Relaxed structures: NaLiBa2H6

In NaLiBa2H6, one Na atom in 4 was replaced by Cd or Pb. All runs used one cell of 40 atoms, in which the atoms and the lattice relaxed.

NaLiBa2H6 (Fm-3m), relaxed in PBE (ABINIT):
{"group": "Fm-3m", "cell": {"a": 8.249}, "sites": [["Ba", "8c", 0.25, 0.25, 0.25], ["H", "24e", 0, 0, 0.2368], ["Li", "4a", 0, 0, 0], ["Na", "4b", 0, 0, 0.5]]}

Cd substituting for Na in NaLiBa2H6 (Fm-3m), 1 in 4, spin-polarized, relaxed in PBE (ABINIT):
{"group": "Pm-3m", "cell": {"a": 8.255}, "sites": [["Ba", "8g", 0.2468, 0.2468, 0.2468], ["Cd", "1b", 0.5, 0.5, 0.5], ["H", "6e", 0, 0, 0.2364], ["H", "6f", 0.254, 0.5, 0.5], ["H", "12h", 0, 0.2654, 0.5], ["Li", "1a", 0, 0, 0], ["Li", "3c", 0, 0.5, 0.5], ["Na", "3d", 0, 0, 0.5]]}

Pb substituting for Na in NaLiBa2H6 (Fm-3m), 1 in 4, relaxed in PBE (ABINIT):
{"group": "Pm-3m", "cell": {"a": 8.367}, "sites": [["Ba", "8g", 0.2437, 0.2437, 0.2437], ["H", "6e", 0, 0, 0.2353], ["H", "6f", 0.2295, 0.5, 0.5], ["H", "12h", 0, 0.2624, 0.5], ["Li", "1a", 0, 0, 0], ["Li", "3c", 0, 0.5, 0.5], ["Na", "3d", 0, 0, 0.5], ["Pb", "1b", 0.5, 0.5, 0.5]]}
